Relaxed structures from a DFT study of interstitial H in amorphous In-Ga-Zn oxide (In:Ga:Zn = 10:1:1)

They can include metastable forms and reference structures, such as a clean host or a free molecule. Learned potentials proposed many of the starting structures, and made any amorphous part.

A periodic cell (Ga6In60O105Zn6), relaxed in r2SCAN:
177
Lattice="13.4252 0 0 0 13.4252 0 0 0 13.4252" pbc="T T T"
O 6.246 10.372 0
O 5.71 0.34 0.233
O 11.45 12.44 0.183
O 2.144 0.802 0.281
In 10.401 3.292 0.28
O 12.403 3.866 0.411
In 0.444 2.337 0.508
O 4.843 4.27 0.498
O 1.028 6.316 0.551
In 9.089 6.077 0.721
O 3.203 9.495 0.779
O 9.995 1.379 0.946
In 2.832 7.409 0.878
O 11.115 6.861 1.014
In 3.145 3.318 1.202
In 3.832 13.228 1.164
In 6.101 2.304 1.303
O 0.96 11.157 1.39
In 7.099 12.696 1.489
In 12.908 5.461 1.595
In 12.369 10.648 1.623
In 5.892 5.718 1.657
O 10.431 9.723 1.726
O 9.436 4.311 1.847
In 5.422 9.74 1.853
In 11.354 0.267 1.985
O 4.18 1.782 2.022
O 1.296 3.711 2.031
O 4.789 7.42 1.972
O 13.267 1.213 2.23
O 5.322 11.909 2.323
O 7.213 1.128 2.588
O 7.797 6.277 2.636
In 2.244 10.061 2.695
O 8.739 12.283 2.689
O 6.278 3.911 2.775
O 2.182 7.8 2.828
In 11.179 7.921 2.848
O 7.291 9.404 2.817
O 2.761 12.266 2.879
O 12.857 9.062 2.954
O 12.309 12.186 3.058
In 0.864 12.993 3.321
O 12.584 6.369 3.413
In 9.177 10.405 3.382
In 8.224 4.257 3.512
Ga 7.81 7.831 3.59
O 4.263 9.741 3.646
In 0.499 2.753 3.729
O 12.016 3.599 3.786
In 8.576 0.599 3.973
O 10.636 0.787 3.963
O 9.552 8.316 4.043
In 3.873 7.722 4.181
O 1.742 1.233 4.337
In 0.598 7.896 4.306
Zn 5.265 3.865 4.438
In 4.259 12.011 4.351
O 1.505 9.763 4.602
O 4.557 5.768 4.72
Zn 10.933 2.512 4.933
O 8.906 2.782 4.935
O 0.964 4.298 5.032
O 10.239 11.194 4.999
O 4.682 0.604 5.113
In 12.498 5.146 5.181
In 11.54 12.74 5.212
O 6.976 4.561 5.349
O 7.132 7.596 5.259
O 3.755 3.266 5.379
O 0.157 12.481 5.352
Ga 3.143 1.534 5.519
O 2.281 7.176 5.499
In 2.696 5.064 5.709
O 8.126 13.269 5.824
O 8.038 9.957 5.912
O 5.575 11.509 5.87
O 13.134 6.946 5.991
O 2.825 11.954 6.004
O 12.201 1.388 6.191
In 6.071 9.544 6.205
O 4.651 8.059 6.293
In 1.069 10.741 6.326
In 5.97 6.245 6.357
In 6.224 0.24 6.466
Ga 7.936 3.408 6.466
O 11.174 4.169 6.494
O 10.472 7.039 6.516
In 8.842 8.226 6.663
In 9.056 11.523 6.723
O 12.716 9.615 6.876
In 0.442 0.312 7.047
O 2.212 1.331 7.143
Ga 12.048 7.955 7.076
O 6.892 2.15 7.321
In 2.797 7.854 7.485
O 10.855 12.384 7.507
In 3.948 11.36 7.635
O 8.628 4.542 7.728
O 2.626 5.657 7.718
In 11.992 2.771 7.814
O 0.285 3.997 7.948
O 7.185 7.504 7.907
O 2.359 9.853 7.916
In 10.479 5.545 7.995
O 5.736 4.994 8.12
O 10.058 9.433 8.096
O 0.332 11.928 8.052
Zn 11.887 10.833 8.152
O 5.295 13.019 8.187
O 5.665 10.143 8.283
O 8.233 12.03 8.584
O 3.87 2.655 8.704
In 1.787 2.75 8.713
O 12.232 6.961 8.673
O 0.004 1.501 8.922
In 0.619 5.743 8.933
O 10.56 1.733 8.986
In 5.942 2.921 9.058
In 7.563 5.75 9.162
O 4.165 7.432 9.172
Zn 6.468 11.745 9.209
In 9.735 13.25 9.19
In 3.985 5.312 9.308
O 1.45 7.614 9.392
In 3.935 0.565 9.464
O 3.116 12.078 9.475
O 11.025 4.242 9.621
In 5.988 8.502 9.574
O 9.46 6.619 9.651
In 1.308 11.076 9.693
In 9.694 8.804 10.02
O 12.617 10.26 9.96
O 2.084 4.526 10.18
O 7.543 3.854 10.261
O 5.58 1.377 10.444
In 9.392 2.924 10.364
In 13.149 8.27 10.498
In 12.189 1.383 10.577
O 2.438 1.375 10.706
O 6.413 6.617 10.693
O 7.7 9.128 10.706
O 8.635 0.854 10.796
O 4.784 4.1 10.825
In 3.062 8.203 10.808
O 11.154 12.959 10.773
O 13.216 6.055 11.044
In 11.063 5.8 11.062
O 4.687 9.452 11.089
O 6.312 11.89 11.138
Zn 3.235 3.064 11.303
O 11.203 7.901 11.293
O 1.515 9.51 11.285
O 0.818 12.126 11.609
O 9.973 10.326 11.688
O 10.716 2.236 11.847
In 12.035 11.341 11.791
In 6.813 0.609 11.878
Ga 1.561 0.372 12.012
Zn 7.423 7.447 12.045
In 6.373 4.342 12.102
In 1.444 5.396 12.145
In 7.939 10.711 12.133
Ga 4.982 10.946 12.115
O 13.416 1.356 12.176
O 3.072 6.766 12.286
O 9.796 4.911 12.438
In 9.969 0.244 12.569
O 2.072 3.507 12.821
O 3.575 11.913 12.796
O 7.161 2.592 12.933
In 1.824 10.714 12.994
O 12.557 9.76 13.073
O 8.213 12.608 13.053
In 10.673 8.77 13.197
O 8.752 7.98 13.252
O 7.075 5.839 13.352
